Relaxed structures: amorphous Fe80B12Nb8

A learned potential made each cell by melting and quenching, and DFT then relaxed it at 0 K.

A cell of the glass, with its volume free (12 B, 80 Fe and 8 Nb atoms), relaxed in r2SCAN:
100
Lattice="10.5369 0 0 0 10.5369 0 0 0 10.5369" pbc="T T T"
Fe 0.68 3.104 0.065
B 0.331 10.378 0.178
Fe 7.092 4.437 0.426
Fe 6.008 10.291 0.411
Fe 10.068 5.222 0.508
Fe 3.081 3.266 0.594
Fe 9.648 7.623 0.601
Fe 8.778 10.218 0.645
Fe 1.997 0.912 0.693
Fe 3.451 6.931 0.855
Fe 8.794 2.823 1.085
Fe 4.644 4.949 1.205
Fe 6.271 6.703 1.279
B 1.118 6.973 1.267
Fe 5.682 2.668 1.361
Fe 3.521 9.798 1.417
Fe 10.428 1.225 1.835
Fe 1.92 5.167 1.988
Fe 0.363 9.185 1.958
Fe 7.396 0.87 2.124
Fe 3.785 1.447 2.217
Fe 8.336 5.82 2.181
Fe 7.933 8.544 2.154
B 5.459 0.015 2.344
Fe 5.116 8.398 2.341
Fe 1.719 2.639 2.679
Nb 10.208 4.009 2.933
Fe 7.402 3.252 3.006
Fe 10.47 6.776 2.994
B 8.989 1.967 3.114
Fe 6.071 4.969 3.129
Nb 2.381 7.98 3.159
Fe 9.225 10.282 3.344
Fe 1.77 0.307 3.397
Nb 3.873 3.679 3.379
Fe 4.109 6.251 3.509
Fe 5.656 1.572 3.749
Fe 6.647 7.144 3.762
Fe 4.133 10.138 3.775
Fe 6.716 9.705 4.02
Fe 1.717 5.395 4.391
B 8.719 3.132 4.538
Fe 8.19 5.259 4.536
Fe 8.751 7.818 4.48
Fe 7.788 1.282 4.653
Fe 10.251 1.57 4.762
Fe 4.76 8.154 4.891
Nb 0.371 9.21 5.002
Fe 3.536 1.67 5.087
Fe 1.557 2.986 5.124
B 8.639 9.836 5.367
Fe 10.212 4.239 5.539
Nb 6.143 3.337 5.605
Fe 2.926 9.547 5.647
Fe 0.134 6.711 5.683
Fe 5.779 6.026 5.8
Fe 3.361 4.253 5.93
Fe 5.192 0.024 6.024
Fe 2.871 6.956 5.972
Fe 6.9 8.506 6.085
Fe 1.404 0.713 6.168
Fe 8.501 2.919 6.606
Fe 7.49 0.341 6.685
B 3.362 0.751 6.977
B 2.37 2.348 7.002
Nb 8.647 5.758 6.976
Fe 9.156 8.423 7.059
Fe 9.857 0.284 7.194
Fe 1.385 5.268 7.183
Fe 4.789 7.867 7.329
Fe 1.179 8.495 7.441
Fe 4.349 2.524 7.485
Fe 0.237 2.833 7.586
Fe 4.473 5.239 7.709
Fe 6.546 2.094 7.936
Fe 3.295 9.479 7.995
Fe 6.915 7.321 8.13
B 8.534 1.651 8.237
Fe 6.797 4.553 8.17
Fe 5.526 10.254 8.47
Fe 2.487 3.734 8.727
Fe 10.494 6.759 8.71
Fe 2.996 6.879 8.651
Nb 1.668 0.782 8.756
Fe 7.879 10.21 8.88
B 0.353 4.536 8.997
Fe 8.927 3.63 9.139
Fe 10.005 9.221 9.222
Fe 5.126 3.626 9.609
Fe 5.488 6.173 9.65
Fe 9.827 1.32 9.739
Fe 8.278 6.121 9.707
Fe 4.313 1.467 9.92
B 3.649 5.132 9.858
B 3.477 10.152 9.938
Fe 4.688 8.412 9.959
Fe 7.229 1.782 10.106
Fe 1.666 5.646 10.16
Nb 1.777 8.587 10.225
Fe 7.273 8.308 10.28

A cell of the glass, with its volume free (12 B, 80 Fe and 8 Nb atoms), relaxed in r2SCAN:
100
Lattice="10.5385 0 0 0 10.5385 0 0 0 10.5385" pbc="T T T"
Fe 2.013 6.127 0.018
Fe 6.576 7.368 0.199
Fe 8.677 8.705 0.21
B 0.983 0.892 0.315
Fe 4.864 9.292 0.305
Fe 9.844 2.633 0.489
Fe 10.527 5 0.708
Fe 6.441 5.072 0.918
Fe 3.234 0.442 1.088
Fe 5.478 1.171 1.14
Fe 8.583 6.455 1.343
Fe 0.374 7.608 1.297
Fe 9.694 0.352 1.447
Nb 3.968 5.016 1.468
Fe 7.096 9.918 1.601
B 3.642 2.573 1.73
Fe 1.248 9.747 1.686
Fe 7.784 1.778 1.826
Fe 8.414 4.054 1.983
Fe 3.145 7.883 2.012
Fe 1.724 4.219 2.058
B 1.697 6.259 2.124
B 7.521 7.988 2.116
Fe 5.698 3.167 2.405
B 10.342 3.602 2.422
Fe 5.576 7.367 2.419
Nb 1.406 1.768 2.496
Fe 4.848 9.745 2.644
Fe 9.254 8.885 2.705
Fe 10.294 5.724 2.993
B 8.431 0.196 3.187
Fe 6.781 5.207 3.283
Fe 4.149 1.337 3.573
B 7.42 3.14 3.689
Fe 3.27 3.476 3.685
Nb 1.029 8.04 3.711
Fe 2.608 10.056 3.736
Fe 6.604 1.083 3.774
Fe 9.397 2.184 3.809
Fe 10.512 0.063 3.872
Fe 8.341 7.036 3.911
Fe 6.821 8.946 3.999
Fe 4.538 5.519 4.122
Fe 2.214 5.811 4.152
Fe 0.725 3.891 4.323
Fe 4.166 8.178 4.523
B 5.122 10.177 4.654
Fe 8.584 4.621 4.838
Fe 5.597 3.368 4.912
Fe 1.682 1.749 5.152
Fe 6.188 6.697 5.292
Fe 8.153 10.443 5.326
Fe 10.246 6.363 5.363
B 1.239 10.088 5.414
B 3.821 2.192 5.462
Fe 10.012 8.952 5.643
Fe 7.893 2.482 5.787
Fe 2.901 3.969 5.937
Fe 5.712 1.216 6.042
Fe 1.96 8.079 5.956
Fe 3.6 6.333 6.224
Fe 10.08 0.999 6.349
Nb 3.414 10.528 6.307
Fe 10.235 3.508 6.362
Fe 8.105 7.636 6.42
Fe 5.994 9.375 6.525
Fe 1.393 5.545 6.73
B 3.986 8.304 6.679
Fe 5.158 4.706 6.778
Fe 7.482 5.056 6.989
Fe 1.583 2.392 7.569
Fe 4.032 2.515 7.567
Fe 0.123 7.681 7.555
Fe 1.052 9.968 7.552
Fe 7.704 0.826 7.682
Fe 9.639 5.536 7.662
Fe 6.428 2.923 7.861
Nb 5.585 7.084 7.893
Fe 9.096 9.492 7.991
Fe 8.833 3.007 8.304
Fe 2.584 7.454 8.253
Nb 3.299 4.869 8.611
Fe 4.144 9.207 8.56
B 1.098 6.018 8.664
Fe 8.042 7.078 8.805
Nb 5.337 0.798 8.908
Fe 10.459 1.259 8.987
Fe 0.403 4.115 9.001
Fe 6.861 9.227 9.027
Fe 2.543 0.446 9.178
Fe 5.934 4.974 9.212
Fe 10.225 7.001 9.759
Fe 8.451 4.884 9.884
Fe 0.199 9.562 9.883
Fe 8.256 0.58 10.034
Fe 4.28 6.955 10.241
Fe 7.114 2.821 10.342
Fe 4.699 3.005 10.306
Fe 2.382 8.699 10.294
Nb 2.112 2.876 10.371

A cell of the glass, with its volume free (12 B, 80 Fe and 8 Nb atoms), relaxed in r2SCAN:
100
Lattice="10.5213 0 0 0 10.5213 0 0 0 10.5213" pbc="T T T"
Fe 6.255 8.443 0.019
Fe 2.107 8.731 0.096
Nb 4.426 4.703 0.21
Fe 8.387 6.845 0.206
Fe 4.489 9.977 0.35
Fe 9.215 0.363 0.6
Fe 2.695 0.939 0.714
Fe 8.011 2.374 0.726
Fe 6.947 4.516 0.688
Fe 3.862 7.266 0.872
Fe 1.85 4.858 1.007
Fe 5.459 2.186 1.071
Nb 0.699 2.409 1.077
B 1.729 6.957 1.112
Nb 10.273 8.616 1.223
Fe 9.528 4.356 1.308
Fe 6.909 10.374 1.404
Fe 6.028 6.667 1.481
Fe 3.299 3.141 2.086
Fe 0.896 0.061 2.291
Fe 7.991 8.214 2.341
Fe 7.924 5.786 2.494
Fe 5.265 8.958 2.478
Nb 0.125 6.339 2.641
Fe 4.021 0.608 2.699
Fe 2.988 5.828 2.793
Nb 2.469 8.527 2.818
Fe 7.348 3.366 2.915
Fe 8.905 10.465 2.923
Fe 5.414 4.898 2.962
B 4.589 7.073 2.994
Fe 9.529 2.221 3.081
Fe 6.354 1.178 3.231
B 5.062 2.783 3.191
Fe 1.168 3.994 3.372
B 6.992 9.715 3.475
Fe 1.836 1.744 3.572
Fe 10.415 8.525 3.844
Fe 9.48 4.574 4
B 8.598 7.014 4.075
Fe 6.385 7.47 4.075
Fe 3.658 3.966 4.391
Fe 0.081 0.173 4.774
Fe 7.343 5.266 4.759
Fe 3.853 7.866 4.825
Fe 4.318 1.697 4.871
Fe 8.305 9.033 4.887
Fe 2.635 10.426 4.918
Fe 7.897 1.093 4.968
Fe 6.122 3.225 5.04
B 8.21 3.223 4.985
Fe 1.958 5.761 5.006
Nb 5.426 9.971 5.279
Fe 10.097 2.429 5.354
Fe 4.937 5.73 5.46
B 0.365 4.429 5.578
Fe 10.053 6.582 5.56
Fe 1.406 8.251 5.668
Nb 2.075 2.8 6.018
Fe 7.759 7.122 6.293
B 9.346 0.523 6.422
Fe 9.033 4.601 6.495
B 3.22 4.824 6.497
Fe 9.755 8.855 6.823
Fe 4.649 3.378 6.874
Fe 5.506 7.674 6.935
Fe 3.326 9.167 6.868
Fe 7.409 10.07 6.891
Fe 3.078 6.835 6.987
Fe 3.592 1.013 7.086
Fe 0.965 0.134 7.193
Fe 6.033 1.54 7.18
Fe 8.285 2.342 7.157
Fe 6.758 4.876 7.175
Fe 1.036 5.489 7.4
Fe 0.165 3.186 7.535
Fe 4.638 5.508 8.119
Fe 9.333 6.657 8.103
Fe 5.239 9.924 8.209
Fe 1.406 8.154 8.26
Fe 8.985 0.249 8.488
Fe 2.904 3.91 8.486
Fe 7.504 8.373 8.509
Fe 1.828 1.913 8.932
Fe 2.891 10.206 8.964
Fe 6.228 3.329 9.114
Fe 4.137 7.958 9.061
B 7.926 2.077 9.171
Nb 8.672 4.401 9.185
Fe 6.495 6.211 9.33
Fe 9.846 8.693 9.3
Fe 4.366 1.734 9.371
Fe 9.945 2.13 9.445
Fe 2.47 6.264 9.522
Fe 6.715 0.529 9.647
Fe 0.786 4.187 9.605
Fe 0.727 0.04 9.95
Fe 0.209 6.459 10.148
B 8.136 9.26 10.433
B 2.747 3.021 10.502

A cell of the glass, with its volume free (12 B, 80 Fe and 8 Nb atoms), relaxed in r2SCAN:
100
Lattice="10.5194 0 0 0 10.5194 0 0 0 10.5194" pbc="T T T"
Fe 0.56 6.597 0.199
Fe 6.859 1.621 0.323
Fe 9.593 1.975 0.298
Fe 4.756 9.936 0.287
Fe 5.406 6.137 0.375
Fe 2.946 6.305 0.394
Fe 8.887 10.231 0.356
B 0.64 0.561 0.471
Fe 3.836 3.912 0.464
Fe 10.192 4.213 0.513
Nb 8.082 5.929 0.53
Fe 6.676 8.236 0.938
B 6.901 10.21 0.855
Fe 1.744 2.25 0.965
B 1.767 8.084 0.978
Fe 4.069 1.542 1.325
Fe 7.943 3.531 1.407
Fe 2.241 9.987 1.412
Fe 9.771 8.182 1.492
Fe 4.042 8.062 1.659
Fe 1.692 4.745 1.752
Fe 5.723 4.426 1.953
Fe 10.486 0.261 2.392
Fe 5.895 0.404 2.397
B 5.992 6.608 2.439
B 3.977 10.242 2.462
Fe 3.902 5.82 2.563
Fe 10.019 5.856 2.635
Fe 8.072 9.705 2.635
Fe 8.271 1.586 2.694
Nb 10.412 3.09 2.767
Fe 1.665 7.125 2.753
Fe 7.92 7.36 2.937
Nb 3.437 3.298 3.087
Fe 2.118 1.11 3.23
Fe 6.117 2.557 3.311
Fe 5.474 8.872 3.516
Nb 7.619 4.856 3.583
Fe 2.661 9.218 3.673
Fe 10.177 8.529 3.854
Fe 1.874 5.147 4.213
B 0.287 6.498 4.438
Fe 4.213 0.756 4.454
Fe 9.315 0.327 4.613
Fe 6.692 0.501 4.628
Fe 4.938 4.999 4.646
Fe 3.714 7.219 4.656
Fe 9.835 4.622 4.844
Fe 6.357 6.992 4.778
Fe 7.826 8.879 4.9
Fe 0.322 2.395 5.012
Fe 1.217 10.466 5.192
Fe 2.626 2.767 5.347
Fe 8.899 6.762 5.312
Nb 7.977 2.534 5.513
Fe 1.412 7.881 5.471
Fe 5.08 2.878 5.685
B 1.086 4.096 5.859
Fe 3.372 9.455 5.907
Fe 5.684 9.188 6.128
Fe 7.137 5.148 6.194
Fe 3.018 5.14 6.387
Fe 9.885 8.972 6.351
Fe 0.621 5.931 6.639
Fe 5.044 6.829 6.75
Fe 7.933 10.497 6.721
B 5.154 4.734 6.866
Fe 5.71 0.982 7.028
Nb 10.304 1.229 7.012
Fe 9.441 3.915 7.074
Fe 7.339 7.919 7.228
Nb 2.941 1.253 7.281
Fe 2.809 7.492 7.374
Fe 6.578 3.219 7.701
Fe 1.5 3.418 7.716
Fe 1.497 9.691 7.709
Fe 8.625 6.214 7.962
Fe 4.079 3.402 8.075
Fe 4.194 9.691 8.187
Fe 0.413 7.662 8.267
Fe 6.318 5.62 8.509
Fe 9.494 9.905 8.526
Fe 8.212 1.648 8.653
Fe 3.897 5.629 8.754
B 1.834 6.211 8.82
Fe 10.435 5.236 8.895
B 10.159 3.1 8.966
Nb 6.798 9.827 9.043
Fe 0.873 1.547 9.206
Fe 4.907 1.496 9.32
Fe 4.975 7.806 9.343
Fe 8.313 3.919 9.376
B 6.981 7.368 9.415
B 2.835 2.395 9.501
Fe 8.929 7.946 9.698
Fe 2.651 8.287 9.66
Fe 2.707 0.304 9.815
Fe 1.83 4.278 9.833
Fe 6.052 3.771 10.106
Fe 0.563 9.275 10.188
